Relaxed surfaces of Cd5Te4Se (I-4)

Miller indices refer to the conventional cell with roughly a = 10.2 Å, c = 6.4 Å. A slab's termination, or an adsorbate's site, needn't be the most stable one. Unless it was free, the lattice is the bulk crystal's, which may come from another functional.

A (210) slab (25 Cd, 5 Se and 20 Te atoms), relaxed in r2SCAN+rVV10:
50
Lattice="6.431 0 0 0 22.7429 0 0 0 23.6559" pbc="T T F"
Te 3.189 6.811 7.015
Te 3.165 15.874 6.988
Te 3.189 2.357 7.056
Te 3.133 20.452 7.052
Se 3.179 11.369 7.217
Cd 4.44 0.013 7.815
Cd 4.376 9.166 7.841
Cd 4.487 18.163 7.803
Cd 4.575 4.592 7.919
Cd 4.402 13.558 7.854
Cd 1.702 2.377 9.437
Cd 1.701 6.725 9.39
Cd 1.784 15.921 9.427
Te 0.14 9.086 9.531
Cd 1.834 11.355 9.473
Cd 1.855 20.485 9.549
Te 0.14 0.011 9.578
Se 0.145 4.554 9.581
Te 0.144 13.62 9.569
Te 0.14 18.221 9.616
Cd 5.028 4.528 11.747
Te 3.292 2.281 11.806
Te 3.311 6.788 11.755
Cd 4.947 9.097 11.828
Te 3.292 15.913 11.85
Se 3.3 20.469 11.828
Cd 4.846 22.654 11.805
Te 3.311 11.407 11.901
Cd 5.028 13.667 11.909
Cd 4.846 18.283 11.851
Te 0.14 22.716 14.04
Te 0.144 4.575 14.087
Te 0.14 9.108 14.125
Se 0.145 13.64 14.075
Te 0.14 18.183 14.078
Cd 1.855 20.452 14.107
Cd 1.784 2.273 14.229
Cd 1.834 6.839 14.183
Cd 1.702 15.818 14.219
Cd 1.701 11.469 14.266
Cd 4.575 13.602 15.736
Cd 4.402 4.636 15.802
Cd 4.376 9.029 15.815
Cd 4.44 18.181 15.841
Cd 4.487 0.032 15.853
Se 3.179 6.825 16.439
Te 3.189 11.384 16.641
Te 3.189 15.837 16.6
Te 3.133 20.486 16.604
Te 3.165 2.32 16.668

A (132) slab (25 Cd, 5 Se and 20 Te atoms), relaxed in r2SCAN+rVV10 with the first 10 atoms held:
50
Lattice="7.878 0 0 -2.6283 18.5679 0 0 0 23.6978" pbc="T T F"
Cd 5.293 4.585 11.738
Cd 2.627 0.929 11.847
Te 2.606 3.743 11.837
Te 0.024 11.151 11.822
Se 2.625 14.855 11.847
Cd 5.134 15.733 11.823
Te 5.273 7.401 11.859
Cd 2.642 12.197 11.866
Te 5.224 18.557 11.869
Cd 0.06 8.338 11.96
Te 7.713 0.145 7.031
Te 2.569 3.803 7.073
Te 5.206 7.482 7.054
Te 2.434 14.928 7.085
Se -0.105 11.19 7.195
Cd 2.262 1.168 7.837
Cd 2.144 12.289 7.844
Cd 4.842 16.076 7.824
Cd 4.975 4.869 7.948
Cd -0.346 8.714 7.898
Cd 1.271 4.561 9.44
Cd -1.262 12.012 9.403
Cd 6.649 1.011 9.485
Cd 4.021 8.296 9.458
Se 6.614 3.69 9.602
Te 1.346 7.387 9.635
Te 3.947 11.126 9.584
Te -1.29 14.832 9.58
Cd 1.421 15.699 9.588
Te 1.383 18.539 9.605
Te 6.618 3.707 14.069
Se 1.351 7.405 14.098
Te 3.969 11.098 14.092
Te -1.277 14.824 14.066
Cd 1.422 15.704 14.108
Te 1.342 18.539 14.132
Cd 1.382 4.728 14.232
Cd 3.891 8.26 14.215
Cd -1.227 11.995 14.249
Cd 6.636 0.894 14.289
Cd 2.145 1.181 15.831
Cd 4.844 4.881 15.831
Cd -0.309 8.546 15.756
Cd 4.923 16.159 15.814
Cd 2.283 12.355 15.88
Se 7.784 0.073 16.5
Te 5.146 7.511 16.613
Te 2.53 15.007 16.595
Te 2.442 3.806 16.66
Te -0.077 11.154 16.662

A (310) slab (40 Cd, 8 Se and 32 Te atoms), relaxed in r2SCAN+rVV10 with the first 30 atoms held:
80
Lattice="12.862 0 0 3.2155 16.0816 0 0 0 27.2453" pbc="T T F"
Cd 1.608 1.608 11.336
Cd 8.039 1.608 11.336
Te 3.214 15.403 11.649
Te 9.645 15.403 11.649
Cd 4.917 13.17 11.891
Cd 11.348 13.17 11.891
Te 3.217 10.943 12.265
Te 9.648 10.943 12.265
Cd 4.73 8.596 12.639
Cd 11.161 8.596 12.639
Se 3.215 6.433 12.944
Se 9.646 6.433 12.944
Cd 4.73 4.269 13.248
Cd 11.161 4.269 13.248
Te 3.217 1.922 13.623
Te 9.648 1.922 13.623
Cd 8.132 15.777 13.997
Cd 14.563 15.777 13.997
Te 6.429 13.544 14.238
Te 12.86 13.544 14.238
Cd 8.039 11.257 14.552
Cd 14.47 11.257 14.552
Te 6.429 8.97 14.866
Te 12.86 8.97 14.866
Cd 1.701 6.737 15.107
Cd 8.132 6.737 15.107
Te 6.433 4.511 15.481
Te 12.864 4.511 15.481
Cd 1.514 2.164 15.856
Cd 7.945 2.164 15.856
Te 3.276 15.049 6.914
Te 9.457 10.339 7.566
Te 3.089 10.379 7.565
Cd 4.292 12.851 8.032
Te 3.025 5.815 8.233
Te 9.406 5.774 8.193
Cd 11.374 11.813 8.603
Cd 10.748 8.086 8.684
Cd 4.33 8.192 8.68
Te 2.916 1.335 8.821
Te 9.355 1.276 8.881
Cd 14.674 15.541 9.129
Cd 4.338 3.633 9.323
Cd 10.744 3.596 9.271
Se 6.416 12.91 9.708
Cd 14.53 10.798 9.921
Se 13.079 13.081 9.862
Cd 7.458 15.324 9.933
Cd 7.967 10.768 9.985
Te 6.474 8.411 10.431
Te 12.886 8.473 10.399
Cd 1.731 6.176 10.687
Cd 8.192 6.154 10.695
Te 12.865 3.943 11.033
Te 6.458 3.941 11.071
Se 9.695 16.011 16.113
Se 16.063 16.063 16.157
Cd 11.257 13.864 16.578
Cd 4.802 13.971 16.559
Te 9.663 11.496 16.836
Te 3.231 11.608 16.821
Cd 4.281 4.57 17.243
Cd 11.36 9.195 17.237
Cd 4.845 9.331 17.19
Te 9.838 6.788 17.366
Te 3.166 7.107 17.513
Cd 4.451 0.231 17.704
Cd 10.799 0.117 17.795
Cd 11.572 4.225 18.059
Te 9.423 2.446 18.242
Te 2.947 2.455 18.3
Cd 7.439 11.909 18.449
Cd 8.015 8.302 18.521
Cd 13.872 11.648 18.492
Te 12.68 14.085 18.977
Te 6.234 14.285 18.959
Cd 13.698 7.209 19.235
Se 6.258 9.775 19.428
Se 12.673 9.587 19.459
Te 12.964 4.874 20.281

A (121) slab (15 Cd, 3 Se and 12 Te atoms), relaxed in r2SCAN+rVV10 with the first 10 atoms held:
30
Lattice="7.878 0 0 3.9373 11.37 0 0 0 24.8229" pbc="T T F"
Cd 9.25 5.007 10.904
Te 6.586 4.069 10.992
Cd 6.605 1.286 11.437
Te 3.919 0.481 11.702
Cd 7.876 9.095 12.274
Te 5.224 8.179 12.484
Cd 5.134 5.403 13.004
Se 2.625 4.547 13.203
Cd 2.642 1.947 13.753
Te 7.902 0.913 13.919
Te 7.694 11.025 6.99
Te 4.979 7.375 7.661
Cd 10.008 11.17 8.227
Cd 7.363 8.539 8.265
Te 2.381 3.821 8.522
Cd 4.832 4.969 9.048
Cd 2.74 1.184 9.234
Se 4.161 11.346 9.63
Cd 4.069 8.643 10.01
Te 9.217 7.79 10.159
Te 9.22 8.471 14.642
Cd 3.933 9.554 14.699
Cd 6.036 2.357 15.438
Te 6.582 5.067 15.396
Cd 9.387 5.653 15.442
Cd 7.436 10.076 16.027
Te 3.639 1.45 16.344
Cd 4.714 6.649 16.93
Se 5.183 9.196 16.944
Te 2.632 5.253 17.853
